Relaxed surfaces of GaMg7 (P-6m2)

Miller indices refer to the conventional cell with roughly a = 3.1 Å, c = 20.3 Å. A slab's termination, or an adsorbate's site, needn't be the most stable one. Unless it was free, the lattice is the bulk crystal's, which may come from another functional.

A (0001) slab (GaMg7), relaxed in RPBE with the first 4 atoms held:
8
Lattice="3.2266 0 0 -1.6133 2.7943 0 0 0 32.0458" pbc="T T F"
Mg 0 0 12.411
Mg 0 1.863 15.036
Mg 0 0 17.662
Mg 0 1.863 20.286
Mg 0 0 7.186
Mg 0 1.863 9.821
Ga 0 0 22.577
Mg 0 1.863 24.897

A (0001) slab with H added as an adsorbate (Ga3HMg21), relaxed in RPBE with the first 18 atoms held:
25
Lattice="0 5.5887 0 -4.8399 2.7943 0 0 0 32.0458" pbc="T T F"
Mg 0 0 5.936
Mg -1.613 2.794 5.936
Mg -3.227 5.589 5.936
Mg -3.227 1.863 8.571
Mg 0 1.863 8.571
Mg -1.613 4.657 8.571
Mg 0 0 11.161
Mg -1.613 2.794 11.161
Mg -3.227 5.589 11.161
Mg -3.227 1.863 13.786
Mg 0 1.863 13.786
Mg -1.613 4.657 13.786
Mg 0 0 16.412
Mg -1.613 2.794 16.412
Mg -3.227 5.589 16.412
Mg -3.227 1.863 19.036
Mg 0 1.863 19.036
Mg -1.613 4.657 19.036
Ga -4.824 2.785 21.38
Ga -1.613 2.813 21.38
Ga -3.243 5.579 21.38
Mg -3.21 1.853 23.782
Mg -0.017 1.853 23.782
Mg -1.613 4.677 23.782
H -1.613 0.931 24.564

A (0001) slab with H added as an adsorbate (Ga3HMg21), relaxed in RPBE with the first 18 atoms held:
25
Lattice="0 5.5887 0 -4.8399 2.7943 0 0 0 32.0458" pbc="T T F"
Mg -3.227 1.863 5.899
Mg 0 1.863 5.899
Mg -1.613 4.657 5.899
Ga 0 0 8.219
Ga -1.613 2.794 8.219
Ga -3.227 5.589 8.219
Mg -3.227 1.863 10.51
Mg 0 1.863 10.51
Mg -1.613 4.657 10.51
Mg 0 0 13.134
Mg -1.613 2.794 13.134
Mg -3.227 5.589 13.134
Mg -3.227 1.863 15.76
Mg 0 1.863 15.76
Mg -1.613 4.657 15.76
Mg 0 0 18.385
Mg -1.613 2.794 18.385
Mg -3.227 5.589 18.385
Mg -3.222 1.866 21.035
Mg 0 1.857 21.035
Mg -1.618 4.66 21.035
Mg -1.593 2.806 23.704
Mg -3.247 5.6 23.704
Mg 0 5.565 23.704
H 0 3.726 24.551

A (0001) slab with H added as an adsorbate (Ga3HMg21), relaxed in RPBE with the first 18 atoms held:
25
Lattice="0 5.5887 0 -4.8399 2.7943 0 0 0 32.0458" pbc="T T F"
Mg -3.227 1.863 5.899
Mg 0 1.863 5.899
Mg -1.613 4.657 5.899
Ga 0 0 8.219
Ga -1.613 2.794 8.219
Ga -3.227 5.589 8.219
Mg -3.227 1.863 10.51
Mg 0 1.863 10.51
Mg -1.613 4.657 10.51
Mg 0 0 13.134
Mg -1.613 2.794 13.134
Mg -3.227 5.589 13.134
Mg -3.227 1.863 15.76
Mg 0 1.863 15.76
Mg -1.613 4.657 15.76
Mg 0 0 18.385
Mg -1.613 2.794 18.385
Mg -3.227 5.589 18.385
Mg -3.227 1.863 20.977
Mg 0 1.863 21.062
Mg -1.613 4.657 21.062
Mg -0.002 0.001 23.695
Mg -1.612 2.795 23.695
Mg -3.227 5.587 23.695
H -3.227 1.863 24.476
